Relaxed point defects in MgAsCs (P4/nmm)

Each is one defect in a periodic cell, named by the atoms that it adds and removes. Nearby atoms may have rearranged, and its site needn't be the most stable one. Unless it was free, the lattice is the bulk crystal's, which may come from another functional.

Cs in place of one As atom (As15Cs17Mg16, charge +4), loosely relaxed in r2SCAN:
48
Lattice="0 9.2718 -8.6691 9.2718 0 -8.6691 -9.2718 0 -8.6691" pbc="T T T"
Cs -1.375 7.897 -22.843
Cs 1.159 5.974 -20.519
As -1.145 3.464 -18.743
As -5.807 8.127 -18.743
As -1.162 8.109 -18.709
As 3.479 8.111 -18.698
Mg 1.161 3.952 -17.714
Mg -3.523 3.512 -17.267
Mg -5.76 5.748 -17.268
Mg -1.194 5.841 -17.267
Mg 3.514 5.842 -17.266
Mg -3.43 8.078 -17.266
Mg 1.158 8.116 -17.277
Mg 5.748 8.077 -17.266
As -3.477 5.795 -15.856
As 5.795 5.796 -15.854
As 1.157 5.719 -15.843
Cs 1.163 1.166 -15.538
Cs -5.824 3.448 -14.174
Cs -1.382 3.702 -14.159
Cs 3.695 3.698 -14.169
Cs -5.573 7.89 -14.159
Cs -1.131 8.142 -14.173
Cs 3.448 8.144 -14.173
Cs -3.297 1.157 -11.85
Cs 5.617 1.157 -11.85
Cs 1.159 5.616 -11.849
Cs 1.159 1.158 -11.556
Cs -3.476 5.794 -11.628
Cs 5.798 5.796 -11.635
As -5.803 3.469 -10.073
As -1.15 8.122 -10.073
As -1.16 3.479 -10.029
As 3.481 3.48 -10.041
Mg -5.321 1.161 -9.044
Mg 7.64 1.158 -9.043
Mg 1.158 7.641 -9.043
Mg -1.157 1.158 -8.608
Mg 3.474 1.161 -8.609
Mg -3.43 3.514 -8.596
Mg 1.161 3.474 -8.609
Mg -1.195 5.748 -8.598
As -3.553 1.158 -7.173
As 1.159 1.16 -7.192
As 5.87 1.161 -7.174
As 1.161 5.87 -7.175
Cs -1.13 3.45 -5.505
Cs 1.16 1.159 -3.147

Cs in place of one As atom (As15Cs17Mg16, charge -2, atomic moments summing to 0.4 μB), loosely relaxed in r2SCAN:
48
Lattice="0 9.2718 -8.6691 9.2718 0 -8.6691 -9.2718 0 -8.6691" pbc="T T T"
Cs -1.288 7.98 -22.882
Cs 1.185 5.858 -20.501
As -1.221 3.54 -18.993
As -5.73 8.047 -18.991
As -1.158 8.11 -18.767
As 3.491 8.098 -18.726
Mg -1.065 1.211 -17.41
Mg 1.107 3.38 -17.409
Mg -1.161 5.769 -17.445
Mg 3.453 5.756 -17.382
Mg -3.499 8.109 -17.444
Mg 5.834 8.136 -17.382
Mg -8.057 8.206 -17.407
Mg 1.158 8.078 -17.291
As -3.476 5.794 -15.999
As 5.796 5.794 -15.976
As 1.145 5.762 -15.94
Cs 1.162 1.155 -14.558
Cs -5.756 3.514 -14.302
Cs -1.299 3.615 -14.335
Cs -5.657 7.977 -14.335
Cs -1.196 8.072 -14.302
Cs 3.496 8.094 -14.306
Cs 3.606 3.6 -14.216
Cs 5.795 5.794 -11.859
Cs 5.73 1.132 -11.831
Cs -3.409 1.18 -11.831
Cs 1.138 5.727 -11.834
Cs -3.474 5.791 -11.721
Cs 1.161 1.158 -11.23
As -5.784 3.484 -10.221
As -1.166 8.101 -10.222
As -1.17 3.489 -10.056
As 3.479 3.476 -10.097
Mg 5.82 3.478 -8.775
Mg 3.48 5.817 -8.775
Mg -5.888 1.103 -8.736
Mg -3.512 3.45 -8.712
Mg -1.132 5.83 -8.713
Mg -1.19 1.155 -8.62
Mg 3.51 1.16 -8.622
Mg 1.163 3.508 -8.621
As -3.506 1.142 -7.27
As 5.827 1.172 -7.271
As 1.175 5.824 -7.27
As 1.161 1.157 -7.227
Cs -1.176 3.493 -5.635
Cs 1.161 1.157 -3.128

Cs in place of one As atom (As15Cs17Mg16, charge -4), loosely relaxed in r2SCAN:
48
Lattice="0 9.2718 -8.6691 9.2718 0 -8.6691 -9.2718 0 -8.6691" pbc="T T T"
Cs -1.261 8.009 -22.793
Cs 1.172 5.844 -20.531
As -1.198 3.517 -18.947
As -5.754 8.07 -18.946
As -1.161 8.109 -18.756
As 3.492 8.098 -18.75
Mg -1.145 5.76 -17.447
Mg 3.464 5.753 -17.404
Mg -3.51 8.124 -17.445
Mg 5.839 8.127 -17.402
Mg -1.029 1.138 -17.339
Mg 1.184 3.349 -17.335
Mg 1.166 8.08 -17.29
Mg -8.134 8.238 -17.332
As -3.475 5.793 -16.011
As 5.796 5.794 -15.985
As 1.163 5.787 -15.941
Cs 1.164 1.168 -14.507
Cs -1.248 3.564 -14.364
Cs -5.701 8.021 -14.358
Cs -5.762 3.504 -14.321
Cs -1.19 8.082 -14.32
Cs 3.508 8.084 -14.296
Cs 3.571 3.565 -14.125
Cs 5.742 1.143 -11.862
Cs -3.42 1.168 -11.863
Cs 1.149 5.74 -11.864
Cs 5.797 5.796 -11.925
Cs -3.476 5.794 -11.824
Cs 1.161 1.158 -11.211
As -5.749 3.52 -10.296
As -1.201 8.064 -10.296
As -1.17 3.488 -10.078
As 3.48 3.477 -10.086
Mg 5.83 3.463 -8.777
Mg 3.465 5.826 -8.776
Mg -5.924 1.175 -8.667
Mg -3.517 3.459 -8.733
Mg -1.142 5.833 -8.733
Mg -1.19 1.163 -8.619
Mg 3.51 1.151 -8.62
Mg 1.154 3.506 -8.618
As -3.487 1.157 -7.271
As 5.806 1.156 -7.273
As 1.158 5.8 -7.27
As 1.16 1.156 -7.236
Cs -1.188 3.505 -5.624
Cs 1.161 1.156 -3.109

Cs in place of one As atom (As15Cs17Mg16, charge +3, atomic moments summing to 0.2 μB), loosely relaxed in r2SCAN:
48
Lattice="0 9.2718 -8.6691 9.2718 0 -8.6691 -9.2718 0 -8.6691" pbc="T T T"
Cs -1.409 7.865 -22.851
Cs 1.155 5.93 -20.476
As -1.182 3.496 -18.857
As -5.779 8.093 -18.851
As -1.165 8.109 -18.691
As 3.475 8.111 -18.678
Mg 1.154 3.708 -17.692
Mg -3.483 3.489 -17.32
Mg -5.783 5.789 -17.318
Mg -1.176 5.797 -17.316
Mg 3.488 5.802 -17.308
Mg -3.475 8.096 -17.312
Mg 1.155 8.082 -17.26
Mg 5.787 8.103 -17.313
As 1.156 5.64 -15.875
As -3.478 5.792 -15.911
As 5.796 5.799 -15.91
Cs 1.212 1.185 -14.952
Cs -5.802 3.47 -14.22
Cs 3.751 3.755 -14.153
Cs -1.156 8.115 -14.219
Cs 3.469 8.124 -14.219
Cs -1.431 3.744 -14.145
Cs -5.523 7.833 -14.138
Cs -3.34 1.156 -11.808
Cs 5.663 1.155 -11.805
Cs 1.155 5.662 -11.806
Cs -3.476 5.789 -11.601
Cs 5.803 5.806 -11.642
Cs 1.151 1.155 -11.348
As -5.776 3.498 -10.178
As -1.186 8.088 -10.187
As -1.161 3.476 -10.008
As 3.478 3.48 -10.03
Mg -5.557 1.159 -9.027
Mg 7.897 1.155 -9.009
Mg 1.15 7.891 -9.013
Mg -1.191 1.155 -8.59
Mg 3.504 1.162 -8.594
Mg -3.47 3.49 -8.637
Mg 1.162 3.506 -8.593
Mg -1.172 5.789 -8.643
As -3.634 1.157 -7.203
As 1.157 1.158 -7.198
As 5.942 1.161 -7.21
As 1.16 5.944 -7.209
Cs -1.151 3.472 -5.549
Cs 1.156 1.157 -3.168

Cs in place of one As atom (As15Cs17Mg16, charge +1, atomic moments summing to 0.2 μB), loosely relaxed in r2SCAN:
48
Lattice="0 9.2718 -8.6691 9.2718 0 -8.6691 -9.2718 0 -8.6691" pbc="T T T"
Cs -1.377 7.897 -22.881
Cs 1.176 5.876 -20.447
As -1.228 3.54 -18.958
As -5.733 8.045 -18.956
As -1.155 8.116 -18.709
As 3.478 8.102 -18.677
Mg 1.078 3.479 -17.559
Mg -1.168 5.778 -17.385
Mg -3.493 8.105 -17.383
Mg 3.456 5.766 -17.339
Mg 5.819 8.135 -17.346
Mg 1.156 8.064 -17.244
As -3.48 5.792 -15.958
As 5.8 5.8 -15.951
As 1.148 5.662 -15.891
Cs 1.236 1.231 -14.651
Cs 3.474 8.12 -14.252
Cs -5.783 3.489 -14.241
Cs -1.397 3.698 -14.228
Cs 3.744 3.744 -14.16
Cs -5.574 7.878 -14.225
Cs -1.176 8.093 -14.241
Cs 5.715 1.129 -11.775
Cs -3.396 1.176 -11.776
Cs 1.132 5.714 -11.777
Cs 5.814 5.816 -11.708
Cs -3.476 5.791 -11.625
Cs 1.148 1.148 -11.21
As -5.801 3.471 -10.161
As -1.16 8.112 -10.166
As 3.467 3.468 -10.053
As -1.168 3.48 -10.007
Mg -5.792 1.079 -8.887
Mg 8.12 1.229 -8.867
Mg 1.228 8.121 -8.868
Mg -3.504 3.457 -8.669
Mg 5.803 3.479 -8.722
Mg -1.137 5.821 -8.677
Mg 3.478 5.804 -8.721
Mg -1.208 1.156 -8.573
Mg 3.517 1.16 -8.58
Mg 1.16 3.518 -8.58
As -3.608 1.149 -7.221
As 1.155 1.156 -7.191
As 5.906 1.17 -7.229
As 1.169 5.91 -7.229
Cs -1.153 3.476 -5.582
Cs 1.153 1.154 -3.169

Cs in place of one As atom (As15Cs17Mg16, charge -1, atomic moments summing to 0.6 μB), loosely relaxed in r2SCAN:
48
Lattice="0 9.2718 -8.6691 9.2718 0 -8.6691 -9.2718 0 -8.6691" pbc="T T T"
Cs -1.301 7.968 -22.88
Cs 1.168 5.856 -20.496
As -1.19 3.509 -18.925
As -5.762 8.08 -18.922
As -1.164 8.104 -18.757
As 3.488 8.102 -18.74
Mg 1.167 3.425 -17.463
Mg -1.151 5.772 -17.414
Mg 3.467 5.769 -17.392
Mg -3.497 8.118 -17.413
Mg 5.821 8.122 -17.391
Mg 1.161 8.074 -17.297
As -3.476 5.793 -15.98
As 5.795 5.794 -15.975
As 1.161 5.749 -15.939
Cs 1.17 1.153 -14.599
Cs -5.782 3.486 -14.3
Cs -1.302 3.62 -14.292
Cs -5.652 7.97 -14.293
Cs -1.169 8.099 -14.299
Cs 3.49 8.1 -14.296
Cs 3.618 3.615 -14.211
Cs 5.731 1.149 -11.825
Cs -3.41 1.163 -11.828
Cs 1.153 5.728 -11.829
Cs -3.474 5.792 -11.751
Cs 5.795 5.794 -11.792
Cs 1.161 1.158 -11.246
As -5.765 3.503 -10.254
As -1.186 8.081 -10.255
As -1.166 3.485 -10.071
As 3.484 3.482 -10.088
Mg -5.843 1.164 -8.794
Mg 8.162 1.151 -8.797
Mg 1.153 8.159 -8.794
Mg -3.5 3.465 -8.721
Mg 5.818 3.469 -8.745
Mg -1.147 5.817 -8.722
Mg 3.471 5.814 -8.745
Mg -1.195 1.158 -8.627
Mg 3.515 1.157 -8.627
Mg 1.16 3.512 -8.627
As -3.52 1.157 -7.27
As 5.84 1.157 -7.27
As 1.16 5.836 -7.269
As 1.16 1.157 -7.236
Cs -1.171 3.489 -5.626
Cs 1.161 1.157 -3.151

Cs in place of one As atom (As15Cs17Mg16, charge -3, atomic moments summing to 0.2 μB), loosely relaxed in r2SCAN:
48
Lattice="0 9.2718 -8.6691 9.2718 0 -8.6691 -9.2718 0 -8.6691" pbc="T T T"
Cs -1.268 8.002 -22.837
Cs 1.177 5.855 -20.531
As -1.22 3.539 -18.992
As -5.731 8.049 -18.99
As -1.156 8.113 -18.77
As 3.495 8.094 -18.729
Mg -1.161 5.77 -17.453
Mg -3.499 8.109 -17.451
Mg -1.065 1.208 -17.4
Mg 1.108 3.381 -17.398
Mg 3.453 5.755 -17.377
Mg 5.834 8.136 -17.376
Mg -8.061 8.206 -17.397
Mg 1.16 8.078 -17.293
As -3.476 5.794 -16.005
As 5.796 5.793 -15.971
As 1.141 5.771 -15.941
Cs 1.167 1.157 -14.541
Cs -5.756 3.512 -14.298
Cs -1.278 3.593 -14.313
Cs -5.679 8 -14.313
Cs -1.195 8.074 -14.298
Cs 3.502 8.089 -14.286
Cs 3.586 3.58 -14.171
Cs 5.732 1.14 -11.86
Cs -3.411 1.171 -11.861
Cs 1.145 5.73 -11.863
Cs 5.796 5.794 -11.923
Cs -3.473 5.792 -11.73
Cs 1.161 1.158 -11.23
As -5.784 3.484 -10.219
As -1.169 8.099 -10.221
As -1.173 3.492 -10.06
As 3.476 3.473 -10.101
Mg 5.82 3.478 -8.783
Mg 3.48 5.817 -8.783
Mg -5.888 1.105 -8.726
Mg -3.513 3.449 -8.707
Mg -1.132 5.83 -8.707
Mg -1.189 1.157 -8.623
Mg 3.51 1.158 -8.624
Mg 1.161 3.507 -8.622
As -3.497 1.138 -7.272
As 5.818 1.176 -7.274
As 1.179 5.814 -7.271
As 1.16 1.156 -7.234
Cs -1.182 3.499 -5.616
Cs 1.161 1.157 -3.134

Mg in place of one As atom (As15Cs16Mg17, charge -3), relaxed in r2SCAN:
48
Lattice="0 9.2718 -8.6691 9.2718 0 -8.6691 -9.2718 0 -8.6691" pbc="T T T"
Cs -1.286 7.977 -22.856
Cs 1.165 5.813 -20.453
As -1.191 3.507 -18.89
As -5.758 8.076 -18.892
As -1.163 8.105 -18.772
As 3.479 8.112 -18.767
Mg -1.145 5.769 -17.396
Mg 3.458 5.771 -17.405
Mg -3.501 8.125 -17.395
Mg 5.818 8.131 -17.404
Mg -1.066 1.161 -17.257
Mg 1.145 3.379 -17.252
Mg 1.158 8.12 -17.324
Mg -8.099 8.206 -17.254
As -3.476 5.793 -15.991
As 5.796 5.794 -15.999
As 1.163 5.844 -15.935
Mg 1.156 1.156 -15.375
Cs -5.765 3.505 -14.31
Cs -1.188 8.082 -14.307
Cs 3.487 8.102 -14.313
Cs -1.264 3.58 -14.187
Cs 3.609 3.618 -14.18
Cs -5.694 8.011 -14.184
Cs -3.451 1.158 -11.789
Cs 5.775 1.154 -11.786
Cs -3.476 5.8 -11.797
Cs 1.158 5.771 -11.784
Cs 5.797 5.787 -11.765
Cs 1.161 1.155 -11.543
As -5.762 3.503 -10.239
As -1.189 8.08 -10.241
As -1.156 3.474 -10.095
As 3.486 3.479 -10.104
Mg -1.149 1.155 -8.653
Mg 3.471 1.16 -8.653
Mg -3.497 3.457 -8.737
Mg 1.165 3.466 -8.653
Mg 5.821 3.46 -8.726
Mg -1.139 5.815 -8.736
Mg 3.467 5.817 -8.727
Mg -5.89 1.151 -8.586
As -3.428 1.162 -7.267
As 5.747 1.152 -7.261
As 1.157 5.743 -7.266
As 1.162 1.157 -7.216
Cs -1.168 3.487 -5.641
Cs 1.161 1.156 -3.056

Mg in place of one Cs atom (As16Cs15Mg17, charge +1), loosely relaxed in r2SCAN:
48
Lattice="0 9.2718 -8.6691 9.2718 0 -8.6691 -9.2718 0 -8.6691" pbc="T T T"
Cs -1.067 8.233 -22.897
Cs 1.135 5.877 -20.479
As -1.201 3.5 -18.865
As -5.796 8.094 -18.862
As -1.058 8.246 -18.801
As 3.344 8.218 -18.802
Mg 1.135 3.464 -17.434
Mg -1.159 5.777 -17.379
Mg 3.433 5.771 -17.386
Mg -3.527 8.134 -17.374
Mg 5.791 8.135 -17.39
Mg 1.146 8.011 -17.237
As 1.132 1.159 -16.054
As -3.496 5.799 -16.007
As 5.776 5.791 -16.019
As 1.138 5.741 -15.911
Cs 3.5 8.076 -14.258
Cs -1.079 3.368 -14.239
Cs 3.325 3.358 -14.211
Cs -5.772 3.517 -14.249
Cs -1.223 8.068 -14.236
Cs -5.935 8.221 -14.225
Cs -3.417 1.155 -11.811
Cs 5.686 1.16 -11.808
Cs 1.139 5.712 -11.81
Cs -3.495 5.788 -11.795
Cs 5.777 5.801 -11.804
Mg 1.057 1.156 -10.253
As -5.801 3.491 -10.195
As -1.198 8.094 -10.198
As -1.059 3.345 -10.126
As 3.341 3.37 -10.136
Mg -5.836 1.159 -8.766
Mg 8.098 1.159 -8.769
Mg 1.135 8.126 -8.766
Mg -3.531 3.452 -8.708
Mg 5.786 3.46 -8.718
Mg -1.155 5.817 -8.713
Mg 3.437 5.815 -8.713
Mg 3.543 1.159 -8.59
Mg 1.147 3.579 -8.568
Mg -1.299 1.158 -8.542
As 1.135 1.16 -7.284
As 5.818 1.159 -7.253
As -3.566 1.16 -7.233
As 1.136 5.85 -7.242
Cs -1.219 3.523 -5.579
Cs 1.137 1.158 -3.186

As in place of one Mg atom (As37Cs36Mg35, charge +3), relaxed in r2SCAN:
108
Lattice="0 13.9077 -8.6691 13.9077 0 -8.6691 -13.9077 0 -8.6691" pbc="T T T"
Cs -1.166 12.718 -22.917
Cs 3.478 12.706 -22.851
Cs -3.47 10.418 -20.423
Cs 1.158 10.416 -20.403
As 3.476 8.039 -18.755
As -5.798 8.118 -18.77
As -1.156 8.108 -18.77
As -5.805 12.739 -18.794
As 3.475 12.735 -18.769
As 8.119 12.75 -18.778
As -1.169 12.75 -18.775
As -10.431 12.948 -18.658
Mg 1.07 3.566 -17.338
Mg -1.188 5.824 -17.338
Mg -8.099 8.106 -17.333
Mg -3.477 8.113 -17.339
Mg 1.145 8.12 -17.333
Mg 5.81 8.123 -17.333
Mg -5.766 10.402 -17.339
Mg -1.158 10.433 -17.338
Mg 3.478 10.426 -17.323
Mg 8.111 10.433 -17.338
Mg -8.024 12.66 -17.338
Mg -3.47 12.735 -17.344
Mg 1.154 12.745 -17.338
Mg 5.798 12.745 -17.338
Mg 10.42 12.734 -17.344
Mg 3.477 5.877 -17.186
Mg -10.431 10.35 -17.186
As 1.36 1.159 -16.018
As -3.404 1.159 -15.922
As -3.473 5.793 -15.907
As 1.149 5.786 -15.883
As 5.805 5.787 -15.883
As -12.759 10.439 -15.882
As -8.103 10.44 -15.883
As -3.482 10.434 -15.908
As 1.159 10.421 -15.902
As 5.795 10.424 -15.899
As 10.435 10.435 -15.907
Cs -5.78 3.478 -14.273
Cs -1.167 3.507 -14.252
Cs -5.782 8.106 -14.253
Cs -1.172 8.12 -14.253
Cs 8.126 8.12 -14.255
Cs 12.736 8.106 -14.255
Cs -5.787 12.719 -14.252
Cs -1.174 12.749 -14.273
Cs 8.129 12.747 -14.272
Cs 3.477 12.76 -14.288
Cs 3.477 3.52 -14.183
Cs 8.12 3.508 -14.248
Cs -10.431 8.077 -14.216
Cs 3.477 8.149 -14.217
Cs -8.071 1.159 -11.825
Cs -3.442 1.16 -11.791
Cs -12.779 5.804 -11.755
Cs -8.082 5.803 -11.759
Cs -3.47 5.808 -11.753
Cs 10.423 5.808 -11.754
Cs -3.484 10.418 -11.752
Cs 1.127 10.424 -11.759
Cs 5.824 10.423 -11.755
Cs 1.169 1.16 -11.719
Cs 5.784 1.159 -11.719
Cs 1.156 5.812 -11.735
Cs 5.795 5.81 -11.734
Cs -8.112 10.415 -11.735
As -5.803 3.487 -10.125
As -1.166 3.477 -10.108
As 3.478 3.492 -10.1
As 8.122 3.477 -10.106
As 12.757 3.487 -10.125
As -5.799 8.109 -10.101
As -1.156 8.118 -10.101
As 3.477 8.187 -10.086
As -1.152 12.739 -10.125
As -10.431 3.277 -9.989
Mg -5.715 1.16 -8.822
Mg 12.667 1.159 -8.822
As -10.43 1.159 -8.669
Mg -1.165 1.161 -8.684
Mg 3.476 1.159 -8.669
Mg 8.118 1.158 -8.684
Mg -3.467 3.493 -8.674
Mg 1.155 3.481 -8.669
Mg 5.799 3.482 -8.669
Mg 10.423 3.492 -8.674
Mg -8.024 3.566 -8.669
Mg -5.765 5.825 -8.669
Mg -1.158 5.794 -8.669
Mg 3.475 5.801 -8.654
Mg 8.111 5.794 -8.669
Mg -3.477 8.113 -8.669
Mg 1.144 8.103 -8.664
Mg -1.189 10.401 -8.669
Mg 1.069 12.66 -8.669
As -8.313 1.159 -7.349
As -3.551 1.159 -7.253
As 1.144 1.158 -7.238
As 5.809 1.161 -7.239
As -3.481 5.792 -7.237
As 1.159 5.802 -7.229
As 5.794 5.805 -7.232
Cs -1.175 3.479 -5.603
Cs 3.476 3.466 -5.619
Cs 1.116 1.16 -3.156
Cs -3.514 1.159 -3.122

As in place of one Mg atom (As37Cs36Mg35, charge +2, atomic moments summing to 0.5 μB), relaxed in r2SCAN:
108
Lattice="0 13.9077 -8.6691 13.9077 0 -8.6691 -13.9077 0 -8.6691" pbc="T T T"
Cs -1.173 12.724 -22.927
Cs 3.477 12.723 -22.894
Cs -3.465 10.42 -20.418
Cs 1.153 10.424 -20.411
As -1.15 3.484 -18.79
As -5.796 8.118 -18.773
As -1.158 8.108 -18.774
As 3.476 8.065 -18.756
As -5.804 12.743 -18.79
As -1.168 12.746 -18.776
As 3.476 12.738 -18.768
As 8.12 12.746 -18.776
As -10.431 12.837 -18.706
Mg 1.093 3.543 -17.339
Mg -5.794 5.797 -17.338
Mg -1.179 5.815 -17.338
Mg -8.1 8.108 -17.333
Mg -3.477 8.113 -17.338
Mg 1.146 8.118 -17.333
Mg 5.807 8.118 -17.333
Mg -5.776 10.411 -17.338
Mg -1.161 10.429 -17.338
Mg 3.477 10.425 -17.324
Mg 8.114 10.429 -17.338
Mg -8.048 12.683 -17.339
Mg -3.472 12.736 -17.343
Mg 1.154 12.745 -17.338
Mg 5.799 12.745 -17.338
Mg 10.425 12.736 -17.344
Mg 3.477 5.85 -17.232
Mg -10.431 10.376 -17.232
As 1.25 1.159 -15.971
As -3.429 1.159 -15.921
As -3.472 5.794 -15.903
As 1.153 5.786 -15.887
As 5.8 5.786 -15.886
As -12.754 10.439 -15.886
As -8.107 10.44 -15.887
As -3.482 10.432 -15.903
As 1.155 10.423 -15.901
As 5.798 10.423 -15.901
As 10.436 10.432 -15.904
Cs -5.788 3.482 -14.265
Cs -1.174 3.501 -14.258
Cs 8.127 3.501 -14.258
Cs -5.783 8.1 -14.258
Cs -1.171 8.125 -14.259
Cs 8.124 8.126 -14.258
Cs 12.737 8.1 -14.258
Cs -5.78 12.724 -14.258
Cs -1.166 12.744 -14.265
Cs 8.12 12.744 -14.264
Cs 3.477 12.755 -14.279
Cs 3.477 3.503 -14.226
Cs -10.431 8.077 -14.23
Cs 3.477 8.148 -14.23
Cs -8.089 1.159 -11.781
Cs -3.443 1.159 -11.778
Cs -12.774 5.81 -11.75
Cs -8.089 5.81 -11.75
Cs 1.134 10.416 -11.75
Cs 5.819 10.416 -11.75
Cs 1.165 1.159 -11.729
Cs 5.787 1.16 -11.729
Cs -3.465 5.807 -11.749
Cs 1.153 5.803 -11.743
Cs 5.799 5.802 -11.742
Cs 10.418 5.807 -11.749
Cs -8.108 10.424 -11.743
Cs -3.49 10.42 -11.749
As -5.804 3.483 -10.122
As -1.167 3.48 -10.107
As 3.477 3.489 -10.098
As 8.121 3.481 -10.107
As -5.797 8.108 -10.104
As -1.158 8.118 -10.104
As 3.477 8.161 -10.086
As -1.15 12.743 -10.121
As -10.432 3.389 -10.037
Mg -5.74 1.16 -8.776
Mg 12.693 1.159 -8.776
As -10.431 1.159 -8.67
Mg -1.166 1.16 -8.683
Mg 3.477 1.159 -8.669
Mg 8.119 1.159 -8.683
Mg -8.048 3.543 -8.669
Mg -3.472 3.49 -8.675
Mg 1.155 3.481 -8.669
Mg 5.799 3.481 -8.669
Mg 10.425 3.49 -8.675
Mg -5.776 5.814 -8.669
Mg -1.161 5.797 -8.669
Mg 3.476 5.801 -8.655
Mg -3.477 8.113 -8.669
Mg 1.146 8.107 -8.664
Mg -1.178 10.412 -8.669
Mg 1.094 12.683 -8.669
As -8.204 1.158 -7.302
As -3.525 1.159 -7.252
As 1.147 1.159 -7.24
As 5.806 1.16 -7.24
As -3.483 5.794 -7.235
As 1.156 5.802 -7.232
As 5.798 5.803 -7.232
Cs -1.166 3.482 -5.595
Cs 3.477 3.47 -5.61
Cs -3.513 1.159 -3.108
Cs 1.134 1.159 -3.113

One As vacancy (As35Cs36Mg36, charge +2, atomic moments summing to 0.2 μB), relaxed in r2SCAN:
107
Lattice="0 13.9077 -8.6691 13.9077 0 -8.6691 -13.9077 0 -8.6691" pbc="T T T"
Cs -1.204 12.703 -22.924
Cs 3.526 12.7 -22.92
Cs -3.487 10.421 -20.406
Cs 1.158 10.427 -20.416
As -1.14 3.457 -18.764
As -5.795 8.113 -18.773
As -1.158 8.102 -18.771
As 3.477 8.102 -18.769
As -5.805 12.749 -18.771
As -1.162 12.746 -18.78
As 3.48 12.746 -18.779
As 8.124 12.749 -18.769
As -10.45 12.768 -18.764
Mg 1.158 3.665 -17.493
Mg -3.508 3.503 -17.327
Mg -1.185 5.826 -17.327
Mg 3.503 5.827 -17.324
Mg -3.484 8.124 -17.34
Mg 1.159 8.121 -17.346
Mg 5.802 8.124 -17.338
Mg -10.404 10.399 -17.327
Mg -5.784 10.423 -17.34
Mg -1.159 10.432 -17.337
Mg 3.477 10.432 -17.336
Mg 8.102 10.424 -17.338
Mg -8.081 12.723 -17.327
Mg -3.476 12.749 -17.337
Mg 1.159 12.74 -17.339
Mg 5.794 12.75 -17.335
Mg 10.399 12.723 -17.325
As -3.443 1.159 -15.899
As -3.48 5.799 -15.902
As 1.159 5.761 -15.899
As 5.799 5.799 -15.897
As -8.109 10.427 -15.901
As -3.476 10.432 -15.904
As 1.159 10.417 -15.9
As 5.794 10.432 -15.903
As 10.428 10.427 -15.897
As -12.749 10.464 -15.899
Cs -5.799 3.49 -14.256
Cs -1.207 3.526 -14.251
Cs 3.523 3.523 -14.255
Cs 8.116 3.487 -14.256
Cs -10.418 8.108 -14.256
Cs -5.794 8.113 -14.256
Cs -1.171 8.117 -14.257
Cs 3.487 8.116 -14.256
Cs 8.113 8.113 -14.257
Cs 12.739 8.11 -14.256
Cs -5.79 12.736 -14.257
Cs -1.161 12.746 -14.263
Cs 3.478 12.748 -14.262
Cs 8.11 12.738 -14.256
Cs -8.058 1.159 -11.813
Cs -12.749 5.85 -11.812
Cs -8.11 5.798 -11.75
Cs 10.428 5.798 -11.754
Cs 1.16 10.376 -11.813
Cs 5.798 10.428 -11.754
Cs -3.481 1.159 -11.747
Cs 1.159 1.159 -11.69
Cs 5.799 1.16 -11.747
Cs -3.489 5.807 -11.736
Cs 1.16 5.799 -11.747
Cs 5.805 5.805 -11.737
Cs -8.101 10.419 -11.736
Cs -3.48 10.428 -11.75
As -10.451 3.457 -10.092
As -5.805 3.478 -10.1
As -1.162 3.48 -10.11
As 3.48 3.48 -10.11
As 8.123 3.477 -10.102
As -5.795 8.113 -10.104
As -1.159 8.124 -10.1
As 3.477 8.123 -10.102
As -1.138 12.769 -10.092
Mg -10.242 1.158 -8.824
Mg 12.56 1.16 -8.823
Mg 1.16 12.56 -8.823
Mg -5.787 1.159 -8.677
Mg -1.168 1.159 -8.67
Mg 3.486 1.159 -8.669
Mg 8.105 1.16 -8.677
Mg -8.081 3.503 -8.655
Mg -3.476 3.477 -8.667
Mg 1.159 3.486 -8.669
Mg 5.794 3.477 -8.667
Mg -5.784 5.802 -8.669
Mg -1.158 5.794 -8.666
Mg 3.477 5.794 -8.667
Mg 8.102 5.802 -8.671
Mg -3.484 8.102 -8.669
Mg 1.16 8.105 -8.677
Mg 5.802 8.102 -8.671
Mg -1.185 10.399 -8.656
As 1.159 1.159 -7.251
As -8.146 1.159 -7.23
As -3.49 1.159 -7.231
As 5.809 1.16 -7.23
As -3.475 5.794 -7.234
As 1.16 5.809 -7.231
As 5.794 5.794 -7.234
Cs -1.16 3.478 -5.592
Cs 3.479 3.479 -5.594
Cs -3.532 1.16 -3.144
Cs 1.159 1.159 -3.149
